Relaxed structures: Im-3m Cs(110) on I41md NbP(101)

3 cells of Cs(110) on 4 of NbP(101), with [001] along [1-1-1]; the film is strained by +1.4% and −3.0% in the plane and +0.6% along its normal. The learned potential PET-MAD placed the film on the substrate, for up to three pairs of terminations. DFT then relaxed up to 6 Å on each side of the interface, with the rest of the substrate held and the rest of the film rigid, and the same atoms of each slab alone.

The strained slab of Im-3m Cs(110) alone (Cs9), relaxed in r2SCAN+rVV10:
9
Lattice="1.6671 5.9381 0 -11.6701 5.9381 0 0 0 22.4" pbc="T T F"
Cs -2.28 5.302 6.82
Cs -10.616 7.282 6.82
Cs -5.614 9.261 6.82
Cs -3.114 2.333 11.203
Cs -6.448 6.292 11.203
Cs -9.782 10.251 11.203
Cs -2.279 5.301 15.58
Cs -10.615 7.28 15.58
Cs -5.613 9.26 15.58

The interface (Cs9Nb32P32), relaxed in r2SCAN+rVV10:
73
Lattice="1.6671 5.9381 0 -11.6701 5.9381 0 0 0 38.4" pbc="T T F"
P -1.679 1.768 7.526
P -10.015 7.706 7.526
P -6.68 7.706 7.526
P -3.346 7.706 7.526
Nb -10 5.631 8.731
Nb -6.665 5.631 8.731
Nb -3.331 5.631 8.731
Nb 0.003 5.631 8.731
Nb -3.334 2.3 9.376
Nb 0 2.3 9.376
Nb -8.336 8.238 9.376
Nb -5.002 8.238 9.376
P -5 4.17 9.879
P -1.666 4.17 9.879
P -10.002 10.108 9.879
P -6.667 10.108 9.879
P -1.668 0.981 10.763
P -10.004 6.919 10.763
P -6.67 6.919 10.763
P -3.336 6.919 10.763
Nb -6.667 4.6 11.793
Nb -3.333 4.6 11.793
Nb 0.001 4.6 11.793
Nb -8.335 10.538 11.793
Nb 0.002 1.411 12.605
Nb -8.334 7.349 12.605
Nb -5 7.349 12.605
Nb -1.665 7.349 12.605
P -5.002 3.233 13.129
P -1.667 3.233 13.129
P -10.003 9.171 13.129
P -6.669 9.171 13.129
P -10.003 5.968 13.929
P -6.669 5.968 13.929
P -3.334 5.968 13.929
P 0 5.968 13.929
Nb -6.669 3.673 14.999
Nb -3.333 3.674 14.998
Nb 0.001 3.678 15
Nb -8.335 9.615 15.001
Nb 0.001 0.468 15.802
Nb -8.337 6.408 15.803
Nb -5 6.403 15.807
Nb -1.663 6.404 15.804
P -1.666 2.307 16.334
P -10.002 8.247 16.335
P -6.667 8.248 16.341
P -3.333 8.246 16.34
P -6.68 5.021 17.13
P -3.32 5.019 17.132
P 0.007 5.025 17.146
P -8.339 10.966 17.142
Nb -3.326 2.74 18.19
Nb 0.001 2.733 18.181
Nb -8.344 8.681 18.186
Nb -4.997 8.689 18.199
Nb -5.006 5.593 18.837
Nb -8.334 5.602 18.864
Nb -1.672 5.572 18.88
Nb -9.996 11.536 18.881
P -1.678 1.389 19.542
P -6.658 7.329 19.528
P -3.332 7.316 19.531
P -9.992 7.349 19.589
Cs -0.122 3.216 22.045
Cs -4.541 3.824 21.983
Cs -7.481 9.564 22.014
Cs -1.515 4.834 26.668
Cs -9.851 6.814 26.668
Cs -4.849 8.793 26.668
Cs -2.347 1.864 31.045
Cs -5.682 5.823 31.045
Cs -9.016 9.781 31.045
